Relaxed crystal structures

Cs3BiF6 (Fm-3m), relaxed in r2SCAN:
{"group": "Fm-3m", "cell": {"a": 10.093}, "sites": [["Bi", "4a", 0, 0, 0], ["Cs", "4b", 0.5, 0.5, 0.5], ["Cs", "8c", 0.25, 0.25, 0.25], ["F", "24e", 0.2232, 0, 0]]}

Cs2BiClF4 (P4/mmm), relaxed in r2SCAN:
{"group": "P4/mmm", "cell": {"a": 4.047, "c": 11.065}, "sites": [["Bi", "1a", 0, 0, 0], ["Cs", "2h", 0.5, 0.5, 0.3142], ["F", "4i", 0, 0.5, 0.1173], ["Cl", "1b", 0, 0, 0.5]]}

Cs2BiClF4 (Amm2), relaxed in r2SCAN:
{"group": "Amm2", "cell": {"a": 10.906, "b": 5.882, "c": 5.892}, "sites": [["Bi", "2a", 0, 0, 0.014], ["Cl", "2b", 0.5, 0, -0.017], ["Cs", "4c", 0.3153, 0, 0.4821], ["F", "8f", 0.1201, 0.2295, 0.2098]]}

CsBiOF2 (Pnma), relaxed in r2SCAN:
{"group": "Pnma", "cell": {"a": 7.825, "b": 3.702, "c": 14.547}, "sites": [["Cs", "4c", 0.4642, 0.25, 0.7604], ["Bi", "4c", 0.1913, 0.25, 0.0015], ["O", "4c", -0.0657, 0.25, 0.9454], ["F", "4c", 0.2797, 0.25, 0.1504], ["F", "4c", 0.2668, 0.25, 0.3803]]}

Cs2BiOF3 (Pmc21), relaxed in r2SCAN:
{"group": "Pmc2_1", "cell": {"a": 3.671, "b": 7.243, "c": 12.221}, "sites": [["Bi", "2a", 0, 0.2584, 0.006], ["O", "2b", 0.5, 0.4176, 0.0478], ["F", "2b", 0.5, 0.0141, 0.962], ["F", "2a", 0, 0.1187, 0.1747], ["F", "2a", 0, 0.3786, 0.8277], ["Cs", "2b", 0.5, 0.3056, 0.3252], ["Cs", "2b", 0.5, 0.2063, 0.6685]]}

Cs2TlBiF6 (P-3m1), relaxed in r2SCAN:
{"group": "P-3m1", "cell": {"a": 6.702, "c": 7.001}, "sites": [["Bi", "1a", 0, 0, 0], ["Tl", "1b", 0, 0, 0.5], ["Cs", "2d", "1/3", "2/3", 0.8623], ["F", "6i", 0.1569, 0.8431, 0.191]]}

CsBiOF2 (C2/m), relaxed in r2SCAN:
{"group": "C2/m", "cell": {"a": 14.802, "b": 3.694, "c": 7.659, "beta": 94.17}, "sites": [["Cs", "2a", 0, 0, 0], ["Cs", "2c", 0, 0, 0.5], ["Bi", "4i", 0.2476, 0, 0.8031], ["O", "4i", 0.1994, 0, 0.0651], ["F", "4i", 0.3926, 0, 0.7258], ["F", "4i", 0.3761, 0, 0.2439]]}
